Relaxed point defects in LiMg6ScO8 (P4/mmm)

Each is one defect in a periodic cell, named by the atoms that it adds and removes. Nearby atoms may have rearranged, and its site needn't be the most stable one. Unless it was free, the lattice is the bulk crystal's, which may come from another functional.

One O vacancy (Li8Mg48O63Sc8, charge +2), loosely relaxed in r2SCAN:
127
Lattice="-8.4041 -8.4041 0 8.4041 -8.4041 0 0 -8.4041 8.529" pbc="T T T"
O -2.095 -12.611 0.008
O 2.094 -12.612 0.008
O -4.207 -10.499 0.009
Sc -2.096 -10.502 0.003
Sc 2.098 -10.503 0.003
O 4.207 -10.499 0.009
O -2.1 -8.405 -0.001
Li -0.001 -8.405 0.003
O 2.099 -8.405 -0.001
O -4.209 -6.31 0.007
Sc -2.1 -6.308 0.001
O -0.003 -6.305 0
Sc 2.095 -6.307 0.004
O 4.205 -6.31 0.007
O -2.095 -4.2 0.008
O 2.094 -4.198 0.007
O -0.002 -14.745 0.06
O -6.34 -8.407 0.059
O 6.339 -8.405 0.06
O -0.001 -2.063 0.058
O 2.064 -14.751 2.132
O -2.058 -14.743 2.131
Mg 0.004 -14.463 2.126
O -6.344 -10.469 2.13
O -2.099 -10.497 2.131
O 2.096 -10.506 2.13
O 6.341 -10.459 2.132
Mg -6.06 -8.408 2.127
Mg 6.058 -8.399 2.126
O -2.095 -6.301 2.129
O 2.101 -6.31 2.131
Mg -0.002 -2.345 2.125
Mg -4.228 -14.692 2.154
Mg 4.235 -14.692 2.153
Mg -6.287 -12.639 2.154
O -4.202 -12.608 2.205
Mg -2.118 -12.573 2.154
Mg 2.116 -12.581 2.154
O 4.202 -12.607 2.204
Mg 6.287 -12.63 2.154
O 0 -12.534 2.217
Mg -4.175 -10.523 2.155
Mg -0.001 -10.481 2.157
Mg 4.171 -10.522 2.155
O -4.131 -8.406 2.218
Mg -2.078 -8.399 2.158
O 0.001 -8.404 2.211
Mg 2.079 -8.408 2.158
O 4.132 -8.405 2.217
Mg 0.004 -6.325 2.159
O -0.001 -4.273 2.217
O -0.001 -18.852 4.184
O -2.043 -16.809 4.185
O 2.045 -16.807 4.185
O 0 -14.764 4.186
O -4.198 -14.713 4.257
Mg -2.102 -14.707 4.254
Mg 2.102 -14.705 4.255
O 4.198 -14.713 4.257
O -6.309 -12.601 4.258
Mg -4.203 -12.607 4.268
O -2.095 -12.611 4.258
Mg 0 -12.574 4.277
O 2.095 -12.609 4.258
Mg 4.202 -12.606 4.267
O 6.308 -12.603 4.258
Mg -6.303 -10.505 4.254
O -4.207 -10.5 4.259
Mg -2.097 -10.501 4.266
O -0.001 -10.497 4.276
Mg 2.095 -10.499 4.265
O 4.206 -10.499 4.258
Mg 6.301 -10.507 4.255
Mg -4.168 -8.405 4.279
O -2.092 -8.406 4.277
Mg 0.001 -8.403 4.272
O 2.093 -8.404 4.277
Mg 4.17 -8.404 4.278
Mg -2.095 -6.31 4.263
O 0 -6.311 4.278
Mg 2.096 -6.307 4.266
Mg 0 -4.234 4.278
Mg 0.001 -16.808 4.44
O 0 -21.004 6.323
O -4.195 -16.809 6.323
O 4.194 -16.809 6.324
O -4.203 -12.607 6.32
O -0.001 -12.614 6.322
O 4.202 -12.607 6.32
O -0.001 -8.405 6.334
O -2.092 -18.903 6.388
Mg -0.002 -18.923 6.407
O 2.09 -18.898 6.388
Mg -2.115 -16.811 6.408
O -0.001 -16.808 6.375
Mg 2.113 -16.807 6.409
O -6.306 -14.708 6.406
Mg -4.197 -14.703 6.371
O -2.092 -14.72 6.386
Mg -0.002 -14.694 6.409
O 2.091 -14.715 6.388
Mg 4.194 -14.702 6.371
O 6.304 -14.713 6.403
Mg -6.298 -12.599 6.372
Mg -2.107 -12.616 6.372
Mg 2.105 -12.611 6.372
Mg 6.298 -12.603 6.372
Mg -4.21 -10.511 6.373
O -2.1 -10.506 6.405
Mg -0.001 -10.513 6.365
O 2.099 -10.502 6.405
Mg 4.207 -10.511 6.372
Mg -2.108 -8.407 6.366
Mg 2.108 -8.402 6.366
Mg -0.001 -6.297 6.367
Li 0 -8.405 8.256
Li -0.001 -20.972 8.506
O 0.001 -18.908 8.528
Li -4.165 -16.809 8.506
Li 4.162 -16.809 8.508
Sc -6.298 -14.702 8.521
Sc 6.295 -14.7 8.52
Li -4.203 -12.606 8.514
Li -0.001 -12.649 8.505
Li 4.201 -12.607 8.514
Sc -2.109 -10.514 8.522
Sc 2.106 -10.514 8.521

One O vacancy (Li8Mg48O63Sc8, charge +1, atomic moments summing to 0.3 μB), loosely relaxed in r2SCAN:
127
Lattice="-8.4041 -8.4041 0 8.4041 -8.4041 0 0 -8.4041 8.529" pbc="T T T"
Sc -2.106 -14.701 0.005
O 0 -14.725 0.024
Sc 2.106 -14.702 0.002
O -2.099 -12.606 0.004
O 2.098 -12.606 0.003
O -4.202 -10.503 0.003
Sc -2.097 -10.5 0
Sc 2.095 -10.502 0.001
O 4.201 -10.503 0.003
O -6.319 -8.405 0.021
O 6.318 -8.405 0.021
O -4.201 -6.306 0.003
Sc -2.096 -6.309 0.002
Sc 2.095 -6.308 0.001
O 4.201 -6.306 0.003
O -2.099 -4.203 0.004
O 2.098 -4.203 0.003
Sc -2.107 -2.108 0.001
O -0.001 -2.086 0.02
Sc 2.106 -2.107 0.002
O -2.084 -14.726 2.134
O 2.084 -14.723 2.133
Mg 0 -14.572 2.141
O -6.319 -10.486 2.132
O -2.101 -10.507 2.132
O 2.102 -10.504 2.133
O 6.321 -10.489 2.131
Mg -6.169 -8.403 2.14
Mg 6.168 -8.405 2.14
O -2.102 -6.303 2.135
O 2.102 -6.301 2.134
Mg 0.001 -2.236 2.138
Mg -4.212 -14.697 2.155
Mg 4.214 -14.698 2.154
Mg -6.293 -12.616 2.154
O -4.202 -12.607 2.208
Mg -2.111 -12.597 2.155
O 0 -12.576 2.212
Mg 2.111 -12.594 2.155
O 4.202 -12.607 2.208
Mg 6.293 -12.618 2.155
Mg -4.19 -10.516 2.154
Mg 0.001 -10.496 2.151
Mg 4.192 -10.516 2.155
O -4.173 -8.405 2.211
Mg -2.092 -8.405 2.152
O -0.001 -8.404 2.209
Mg 2.091 -8.403 2.152
O 4.172 -8.405 2.211
Mg 0.001 -6.313 2.153
O 0 -4.232 2.212
O 0 -18.889 4.232
O -2.082 -16.808 4.235
O 2.082 -16.808 4.234
O 0 -14.726 4.236
Mg 0 -16.808 4.332
Mg -6.305 -14.709 4.27
O -4.201 -14.71 4.263
Mg -2.103 -14.706 4.26
Mg 2.102 -14.705 4.259
O 4.2 -14.71 4.263
Mg 6.305 -14.709 4.271
O -6.306 -12.604 4.263
Mg -4.202 -12.607 4.267
O -2.099 -12.608 4.264
Mg 0 -12.589 4.271
O 2.098 -12.608 4.263
Mg 4.202 -12.606 4.268
O 6.306 -12.604 4.264
Mg -6.302 -10.507 4.258
O -4.205 -10.502 4.263
Mg -2.1 -10.504 4.268
O 0 -10.501 4.268
Mg 2.099 -10.504 4.269
O 4.204 -10.502 4.263
Mg 6.301 -10.507 4.258
Mg -4.185 -8.404 4.271
O -2.097 -8.404 4.268
Mg 0 -8.405 4.271
O 2.096 -8.404 4.268
Mg 4.185 -8.404 4.271
O 0 -6.308 4.269
Mg 0 -4.219 4.272
O 0 -21.009 6.324
O -4.2 -16.808 6.323
O 0 -16.808 6.33
O 4.199 -16.808 6.323
O -4.202 -12.606 6.324
O 0 -12.609 6.323
O 4.202 -12.606 6.324
O 0 -8.404 6.337
O -2.099 -18.906 6.39
Mg -0.002 -18.916 6.387
O 2.096 -18.908 6.391
Mg -2.108 -16.809 6.389
Mg 2.107 -16.811 6.388
O -6.306 -14.711 6.408
Mg -4.202 -14.705 6.374
O -2.099 -14.711 6.392
Mg -0.002 -14.701 6.39
O 2.096 -14.713 6.391
Mg 4.198 -14.704 6.374
O 6.303 -14.709 6.41
Mg -6.3 -12.607 6.375
Mg -2.104 -12.608 6.375
Mg 2.104 -12.61 6.374
Mg 6.3 -12.604 6.375
Mg -4.206 -10.509 6.374
O -2.101 -10.504 6.407
Mg -0.002 -10.513 6.366
O 2.099 -10.506 6.408
Mg 4.203 -10.508 6.374
Mg -2.108 -8.404 6.366
Mg 2.108 -8.406 6.367
Mg -0.001 -6.297 6.368
Li -0.001 -8.406 8.331
Li 0 -20.989 8.51
O 0 -18.91 8.525
Li -4.18 -16.809 8.509
O -2.102 -16.808 8.526
Li -0.001 -16.809 8.521
O 2.101 -16.809 8.526
Li 4.179 -16.809 8.509
O 0 -14.707 8.527
Li -4.202 -12.607 8.521
Li 0 -12.631 8.508
Li 4.202 -12.606 8.52

One Sc vacancy (Li8Mg48O64Sc7, charge -3), loosely relaxed in r2SCAN:
127
Lattice="-8.4041 -8.4041 0 8.4041 -8.4041 0 0 -8.4041 8.529" pbc="T T T"
Li 0.091 -16.715 0.003
Sc -2.081 -14.707 0.002
O -6.303 -8.532 -0.001
O -4.075 -6.305 -0.001
O 0.022 -6.305 -0.001
O -2.072 -4.191 -0.001
Sc -2.1 -2.104 -0.001
Mg 0.099 -14.708 2.025
Mg 2.1 -12.705 2.023
Mg -6.303 -8.307 2.024
Mg -4.298 -6.304 2.023
Mg 0.012 -18.902 2.144
Mg -2.092 -16.798 2.146
O -2.113 -14.708 2.141
Mg -2.092 -12.618 2.146
Mg 6.294 -12.617 2.145
O -6.303 -10.518 2.141
Mg -4.213 -10.498 2.145
O -2.102 -10.506 2.135
Mg 0.011 -10.515 2.144
O 2.101 -10.494 2.14
Mg 4.192 -10.516 2.145
O 6.304 -10.505 2.135
Mg -2.11 -8.394 2.144
O -2.087 -6.304 2.141
O 2.103 -6.304 2.136
O -0.006 -16.815 2.196
Mg -4.198 -14.709 2.154
Mg -6.303 -12.604 2.153
O -4.199 -12.606 2.211
O -0.006 -12.601 2.196
O 4.207 -12.602 2.197
O -4.196 -8.412 2.196
O -0.003 -8.408 2.21
Mg 2.101 -8.408 2.155
O 4.205 -8.408 2.209
Mg 0 -6.305 2.154
O -0.003 -4.202 2.211
O 2.103 -14.708 2.27
Mg 0.015 -16.795 4.245
Mg 4.187 -16.795 4.246
O -4.186 -14.708 4.246
Mg 2.101 -14.708 4.249
O -6.303 -12.592 4.246
Mg 0.015 -12.622 4.245
Mg 4.187 -12.622 4.246
O 2.101 -8.421 4.246
O -0.016 -6.304 4.246
O -0.006 -18.91 4.262
Mg -4.217 -16.794 4.28
O -2.101 -16.815 4.264
O 2.101 -16.824 4.281
Mg -6.303 -14.709 4.277
Mg -2.101 -14.708 4.264
O -0.015 -14.709 4.281
O 4.218 -14.709 4.28
Mg -8.389 -12.622 4.281
Mg -4.217 -12.623 4.281
O -2.101 -12.601 4.264
O 2.101 -12.592 4.28
O 6.303 -12.601 4.264
Mg -6.303 -10.506 4.263
O -4.196 -10.506 4.263
Mg -2.101 -10.506 4.263
O -0.006 -10.506 4.263
Mg 2.101 -10.507 4.263
O 4.208 -10.506 4.264
Mg 6.303 -10.506 4.264
O -2.101 -8.411 4.263
Mg 0.016 -8.39 4.28
Mg -2.101 -6.304 4.264
O -0.005 -21.005 6.33
O -4.195 -16.816 6.329
O -0.002 -16.811 6.316
O 4.205 -16.812 6.316
O -6.304 -14.709 6.255
O -4.196 -12.601 6.33
O -0.002 -12.605 6.316
O 4.206 -12.605 6.317
O -0.006 -8.411 6.329
O -2.101 -18.91 6.392
Mg 0.01 -18.919 6.38
O 2.101 -18.9 6.386
Mg -2.109 -16.799 6.382
Mg 2.101 -16.813 6.373
O -2.09 -14.709 6.386
Mg -0.004 -14.708 6.373
O 2.099 -14.71 6.39
Mg 4.202 -14.708 6.372
O 6.289 -14.709 6.388
Mg -2.109 -12.619 6.382
Mg 2.102 -12.605 6.372
Mg 6.313 -12.618 6.382
Mg -4.213 -10.515 6.381
O -2.1 -10.507 6.392
Mg 0.011 -10.498 6.382
O 2.101 -10.519 6.385
Mg 4.191 -10.498 6.382
Mg -2.091 -8.396 6.381
Mg 0.097 -23.112 6.504
Mg 2.101 -21.111 6.503
Mg -6.302 -16.712 6.504
Mg -4.301 -14.708 6.503
O -0.127 -23.114 8.528
Li 0.087 -21.102 8.528
O -2.127 -20.999 8.528
O 2.102 -20.886 8.528
Sc -6.303 -18.895 8.528
O -4.188 -18.939 8.528
Sc -2.101 -18.911 8.528
O -0.013 -18.883 8.527
Sc 2.1 -18.929 8.528
O 4.216 -18.884 8.528
O -2.075 -16.822 8.528
Li 0 -16.809 8.528
O 2.102 -16.787 8.528
Li 4.202 -16.809 8.527
O 6.275 -16.822 8.528
Li -4.289 -16.719 8.525
Sc -2.119 -14.708 8.526
Sc 2.101 -14.708 8.527
O 4.182 -14.709 8.527
Li -4.293 -12.695 8.528
Li 0.001 -12.607 8.528
O 2.102 -12.631 8.527
Li 4.201 -12.608 8.528
O -0.013 -10.535 8.527

One Sc vacancy (Li8Mg48O64Sc7, charge -2, atomic moments summing to 0.9 μB), loosely relaxed in r2SCAN:
127
Lattice="-8.4041 -8.4041 0 8.4041 -8.4041 0 0 -8.4041 8.529" pbc="T T T"
Li 4.112 -12.691 0
O 2.102 -12.488 0
O -4.192 -10.534 -0.001
O 4.212 -10.48 -0.001
Li 0.002 -8.408 0
Li -4.289 -8.321 0
Sc -2.096 -6.304 0.002
Sc 2.1 -6.303 0
Li 0.002 -4.2 0
O 2.102 -4.226 0
Mg 0.092 -14.708 2.043
Mg 4.112 -14.708 2.047
Mg 2.103 -12.698 2.034
Mg -6.301 -8.315 2.032
Mg 0.015 -18.905 2.148
Mg -2.094 -16.799 2.148
O -2.111 -14.707 2.134
Mg -2.095 -12.615 2.148
O -6.298 -10.519 2.135
Mg -4.207 -10.501 2.149
O -2.096 -10.506 2.132
Mg 0.016 -10.512 2.147
O 2.106 -10.494 2.136
Mg 4.197 -10.512 2.149
O 6.308 -10.504 2.132
Mg -2.106 -8.396 2.15
O -2.095 -6.303 2.133
O 2.099 -6.305 2.134
O -0.004 -16.813 2.193
Mg -4.202 -14.708 2.16
Mg -6.303 -12.607 2.159
O -4.2 -12.609 2.207
O -0.004 -12.604 2.193
O 4.209 -12.603 2.193
Mg 6.299 -12.615 2.15
O -4.195 -8.41 2.194
O -0.001 -8.405 2.207
Mg 2.101 -8.408 2.157
O 4.204 -8.403 2.207
Mg -0.005 -6.304 2.162
O 0 -4.204 2.207
O 2.101 -14.708 2.264
Mg 0.014 -16.797 4.249
Mg 4.19 -16.798 4.249
Mg 0.015 -12.62 4.249
Mg 4.19 -12.619 4.249
O -0.006 -18.909 4.263
Mg -4.216 -16.798 4.278
O -2.101 -16.814 4.263
O 2.101 -16.821 4.273
Mg -6.304 -14.708 4.274
O -4.188 -14.709 4.25
Mg -2.101 -14.708 4.264
O -0.013 -14.709 4.275
Mg 2.102 -14.708 4.254
O 4.216 -14.709 4.276
Mg -8.391 -12.618 4.277
O -6.303 -12.595 4.253
Mg -4.216 -12.62 4.277
O -2.101 -12.602 4.263
O 2.102 -12.595 4.276
O 6.303 -12.601 4.264
Mg -6.303 -10.506 4.262
O -4.196 -10.508 4.265
Mg -2.101 -10.506 4.263
O -0.006 -10.508 4.262
Mg 2.101 -10.506 4.263
O 4.208 -10.505 4.265
Mg 6.303 -10.506 4.263
O -2.101 -8.41 4.263
Mg 0.012 -8.394 4.278
O 2.101 -8.417 4.25
Mg -2.101 -6.304 4.263
O -0.013 -6.304 4.251
O -0.006 -21.007 6.333
O -4.198 -16.813 6.334
O -0.002 -16.807 6.319
O 4.203 -16.809 6.319
O -6.303 -14.71 6.264
O -4.197 -12.603 6.333
O -0.001 -12.609 6.32
O 4.203 -12.608 6.319
O -0.006 -8.409 6.333
O -2.105 -18.911 6.394
Mg 0.006 -18.916 6.378
O 2.097 -18.899 6.389
Mg -2.108 -16.802 6.378
Mg 2.101 -16.812 6.367
O -2.091 -14.71 6.395
Mg 0 -14.708 6.365
O 2.104 -14.71 6.395
Mg 4.207 -14.708 6.364
O 6.297 -14.71 6.393
Mg -2.107 -12.619 6.378
Mg 2.102 -12.606 6.37
Mg 6.308 -12.617 6.377
Mg -4.217 -10.513 6.38
O -2.105 -10.509 6.394
Mg 0.006 -10.501 6.378
O 2.097 -10.52 6.389
Mg 4.188 -10.5 6.38
Mg -2.095 -8.398 6.377
Mg 2.1 -21.102 6.495
Mg -6.305 -16.721 6.492
Mg -8.314 -14.709 6.48
Mg -4.294 -14.708 6.483
O -0.117 -23.113 8.527
Li 0.088 -21.097 8.526
O -2.123 -21.006 8.528
Sc -2.101 -18.911 8.527
O -0.01 -18.884 8.528
Sc 2.101 -18.916 8.527
O -6.303 -16.928 8.527
O -2.078 -16.816 8.528
O 2.101 -16.785 8.526
Li 4.201 -16.813 8.526
O 6.28 -16.816 8.528
Li -8.315 -16.722 8.528
O -4.087 -14.709 8.528
O 0.017 -14.709 8.528
O 4.184 -14.708 8.527
Sc 6.298 -14.708 8.526
O -2.077 -12.601 8.528
Li 4.201 -12.604 8.526
Sc -2.101 -10.507 8.528
O -0.01 -10.534 8.528
Sc 2.101 -10.501 8.526

One interstitial O atom (Li8Mg48O65Sc8, charge -2), loosely relaxed in r2SCAN:
129
Lattice="-8.4041 -8.4041 0 8.4041 -8.4041 0 0 -8.4041 8.529" pbc="T T T"
Sc 1.974 -14.837 0.033
Li -4.193 -12.595 0.013
O -2.162 -12.565 0.026
O 2.108 -12.587 0.02
Li 4.168 -12.641 0.004
Li 0.008 -12.544 0.008
O -4.162 -10.564 0.025
Sc -2.111 -10.516 0.014
O 0.007 -10.505 0.021
Sc 2.112 -10.53 0.017
O 4.208 -10.501 0.005
Sc 6.306 -10.503 0.016
Li -4.136 -8.396 0.003
O -2.1 -8.397 0.021
Li 0.002 -8.403 0.009
O 2.11 -8.401 0.02
Li 4.228 -8.386 0.017
O -4.181 -6.298 0.021
Sc -2.124 -6.292 0.012
O 0.004 -6.295 0.021
Sc 2.117 -6.286 0.016
O 4.196 -6.3 0.004
O -2.097 -4.196 0.005
Li 0.018 -4.176 0.018
O 2.104 -4.207 0.004
O 0.835 -15.986 0.928
Mg -4.176 -14.701 2.141
O -2.076 -14.715 2.143
Mg -6.297 -12.582 2.14
O -6.313 -10.481 2.143
O 2.1 -10.505 2.147
O 6.263 -10.543 2.131
Mg 2.106 -8.405 2.148
O -2.099 -6.302 2.145
Mg 0.002 -6.299 2.149
O 2.108 -6.298 2.14
Mg -0.018 -18.91 2.193
Mg -2.103 -16.825 2.194
Mg 2.007 -16.774 2.227
Mg 0.037 -14.807 2.22
Mg 4.188 -14.695 2.165
O -4.201 -12.604 2.224
Mg -2.09 -12.621 2.159
O -0.003 -12.613 2.232
Mg 2.113 -12.624 2.163
O 4.225 -12.583 2.224
Mg 6.291 -12.604 2.164
Mg -4.218 -10.494 2.159
O -2.103 -10.506 2.153
Mg -0.003 -10.516 2.161
Mg 4.202 -10.517 2.164
O -4.207 -8.407 2.234
Mg -2.11 -8.407 2.161
O -0.001 -8.406 2.206
O 4.209 -8.405 2.21
O -0.001 -4.195 2.21
O 2.226 -14.586 2.318
O -0.221 -17.028 2.587
O 2.102 -8.407 4.24
O -0.003 -6.301 4.242
Mg 0.003 -20.996 4.263
Mg -2.088 -18.897 4.28
Mg 2.087 -18.91 4.29
Mg -4.188 -16.807 4.262
O 2.1 -16.809 4.332
Mg 4.19 -16.802 4.279
Mg -6.289 -14.693 4.257
O -4.198 -14.7 4.255
Mg -2.1 -14.723 4.289
O 0 -14.707 4.331
Mg 2.124 -14.683 4.307
O 4.227 -14.709 4.306
Mg 6.289 -14.701 4.266
O -6.295 -12.602 4.255
Mg -4.207 -12.612 4.274
O -2.103 -12.609 4.278
Mg 0.007 -12.618 4.277
O 2.101 -12.582 4.305
Mg 4.204 -12.605 4.276
O 6.302 -12.604 4.265
O -4.205 -10.508 4.279
Mg -2.106 -10.511 4.268
O -0.007 -10.505 4.265
Mg 2.108 -10.52 4.266
O 4.205 -10.507 4.264
O -2.102 -8.411 4.265
Mg -0.004 -8.407 4.252
O 0.008 -18.96 4.355
O -2.152 -16.802 4.354
Mg -0.027 -16.834 4.421
O 0.005 -20.959 6.259
O -4.149 -16.804 6.259
O 4.204 -16.815 6.338
O -6.306 -14.712 6.344
O 6.267 -14.708 6.348
O -4.203 -12.607 6.332
O -0.007 -12.604 6.338
O 4.211 -12.598 6.329
O 2.1 -10.54 6.348
O -0.005 -8.408 6.293
Mg 2.147 -8.41 6.304
Mg -0.005 -6.256 6.309
Mg -2.086 -21.005 6.384
Mg 2.087 -21.036 6.411
Mg -4.199 -18.895 6.382
O -2.1 -18.907 6.42
Mg 0.002 -18.929 6.406
O 2.115 -18.909 6.424
Mg -2.12 -16.804 6.406
O 0 -16.808 6.405
Mg 2.116 -16.809 6.419
Mg -4.226 -14.722 6.409
O -2.1 -14.693 6.422
Mg -0.002 -14.691 6.419
O 2.105 -14.703 6.423
Mg 4.214 -14.697 6.396
Mg -2.105 -12.606 6.39
Mg 2.112 -12.593 6.396
Mg -4.201 -10.51 6.39
O -2.101 -10.506 6.396
Mg 0.011 -10.52 6.37
Mg -2.116 -8.394 6.369
O -0.155 -22.731 8.201
O -5.915 -16.962 8.192
Li -0.107 -8.508 8.303
Sc -2.024 -23.081 8.511
Sc -6.274 -18.829 8.51
O 6.314 -16.811 8.513
O -0.004 -10.493 8.513

One interstitial O atom (Li8Mg48O65Sc8, charge -1, atomic moments summing to 0.9 μB), loosely relaxed in r2SCAN:
129
Lattice="-8.4041 -8.4041 0 8.4041 -8.4041 0 0 -8.4041 8.529" pbc="T T T"
Sc -2.109 -14.681 0.014
Li -4.243 -12.553 0.017
O -2.11 -12.599 0.016
Li 0.023 -12.646 0.017
O 2.092 -12.637 0.016
Li 4.161 -12.646 0.017
Sc -2.11 -10.515 0.018
O -0.004 -10.513 0.022
Sc 2.092 -10.544 0.015
O 4.189 -10.511 0.01
Sc 6.295 -10.517 0.013
Sc -6.311 -10.259 0.014
O -2.092 -8.396 0.032
Li -0.006 -8.397 0.015
O 2.092 -8.397 0.016
Li 4.19 -8.397 0.018
Sc -6.313 -6.537 0.017
Sc -2.109 -6.278 0.017
O -0.004 -6.282 0.023
O 4.188 -6.283 0.01
Sc 2.091 -6.25 0.015
O -2.111 -4.195 0.016
O 2.093 -4.156 0.016
Li 0.023 -4.148 0.017
O -4.177 -10.527 0.056
O -4.176 -6.267 0.057
Li -4.012 -8.396 0.217
O -7.048 -8.399 0.658
O -2.119 -14.696 2.137
Mg -6.316 -12.55 2.133
Mg 2.088 -12.642 2.131
O 2.09 -10.511 2.133
O 6.286 -10.505 2.137
Mg 2.086 -8.394 2.123
O 2.09 -6.276 2.134
Mg -0.002 -18.852 2.168
Mg -2.116 -16.802 2.178
Mg -0.004 -14.75 2.173
Mg -4.211 -14.68 2.152
O 2.103 -14.699 2.201
Mg 4.188 -14.68 2.179
O -4.206 -12.596 2.228
Mg -2.106 -12.61 2.172
O -0.013 -12.618 2.225
O 4.198 -12.603 2.227
Mg 6.299 -12.592 2.171
O -6.299 -10.492 2.201
Mg -4.214 -10.517 2.179
O -2.103 -10.503 2.158
Mg -0.006 -10.515 2.159
Mg 4.192 -10.518 2.151
O -4.215 -8.397 2.247
Mg -2.093 -8.4 2.18
O -0.015 -8.397 2.209
O 4.197 -8.397 2.183
O -2.104 -6.296 2.158
Mg -0.006 -6.279 2.16
O -0.012 -4.177 2.225
O -0.131 -16.801 2.419
Mg 2.08 -16.797 2.395
Mg -6.306 -14.668 4.244
O -4.212 -14.69 4.244
Mg 2.097 -10.528 4.242
O 4.193 -10.507 4.243
O 2.086 -8.396 4.193
Mg 4.222 -8.397 4.202
Mg -0.005 -20.992 4.278
Mg -2.109 -18.895 4.279
O -0.007 -18.912 4.32
Mg 2.088 -18.933 4.317
O -2.111 -16.802 4.281
Mg 4.205 -16.8 4.31
Mg -2.11 -14.709 4.279
O -0.007 -14.691 4.32
Mg 2.089 -14.669 4.317
O 4.198 -14.698 4.295
Mg 6.295 -14.688 4.281
O -6.312 -12.598 4.28
Mg -4.215 -12.61 4.282
O -2.111 -12.604 4.281
Mg -0.005 -12.611 4.278
O 2.092 -12.599 4.28
Mg 4.189 -12.587 4.282
O 6.294 -12.596 4.28
O -4.207 -10.498 4.295
Mg -2.11 -10.512 4.28
O -0.012 -10.5 4.265
O -2.11 -8.398 4.279
Mg -0.023 -8.398 4.25
O -0.012 -6.296 4.266
Mg -0.039 -16.802 4.36
O 2.097 -16.8 4.37
O -4.089 -16.802 6.144
Mg 2.103 -8.398 6.167
O -0.014 -21.006 6.332
O -4.207 -12.618 6.336
O -0.014 -12.596 6.332
O 4.198 -12.581 6.335
O -0.005 -8.397 6.314
Mg -0.004 -23.083 6.381
Mg -4.217 -18.853 6.392
O -2.102 -18.908 6.421
Mg -0.008 -18.922 6.412
O 2.095 -18.92 6.426
Mg 4.19 -18.919 6.402
Mg -2.102 -16.801 6.384
O -0.012 -16.801 6.378
Mg 2.097 -16.803 6.439
O 4.199 -16.801 6.352
Mg 6.277 -16.801 6.379
Mg -4.217 -14.752 6.394
O -6.323 -14.703 6.359
O -2.101 -14.694 6.42
Mg -0.007 -14.68 6.412
O 2.096 -14.685 6.426
Mg 4.192 -14.683 6.402
O 6.289 -14.698 6.403
Mg -6.307 -12.646 6.431
Mg -2.115 -12.606 6.391
Mg 2.098 -12.555 6.429
Mg 6.289 -12.591 6.39
O -2.116 -10.499 6.402
Mg -0.005 -10.519 6.381
O 2.08 -10.498 6.358
O -5.581 -16.8 7.905
Li 8.197 -16.796 8.339
O -0.042 -23.076 8.505
O 6.278 -16.802 8.527
O -0.042 -10.531 8.504
